Relaxed structures: I41/amd Sn(100) on Fm-3m Al(111)

3 cells of Sn(100) on 8 of Al(111), with [010] along [10-1]; the film is strained by +2.0% and −3.6% in the plane and +1.5% along its normal. The learned potential PET-MAD placed the film on the substrate, for up to three pairs of terminations. DFT then relaxed up to 6 Å on each side of the interface, with the rest of the substrate held and the rest of the film rigid, and the same atoms of each slab alone.

The strained slab of I41/amd Sn(100) alone (Sn24), relaxed in r2SCAN+rVV10:
24
Lattice="5.6254 0 0 0 9.7434 0 0 0 22.4" pbc="T T F"
Sn 0.239 0.606 6.818
Sn 3.052 2.2 6.818
Sn 0.24 3.852 6.817
Sn 3.052 5.448 6.816
Sn 0.24 7.101 6.817
Sn 3.052 8.697 6.815
Sn 0.241 0.554 9.713
Sn 3.053 2.252 9.712
Sn 0.241 3.802 9.712
Sn 3.053 5.499 9.711
Sn 0.241 7.05 9.713
Sn 3.054 8.747 9.711
Sn 0.242 0.763 12.679
Sn 3.054 2.041 12.681
Sn 0.242 4.011 12.679
Sn 3.054 5.289 12.681
Sn 0.242 7.259 12.679
Sn 3.054 8.537 12.681
Sn 0.243 0.477 15.651
Sn 3.055 2.332 15.652
Sn 0.243 3.724 15.651
Sn 3.055 5.58 15.652
Sn 0.243 6.972 15.651
Sn 3.055 8.828 15.652
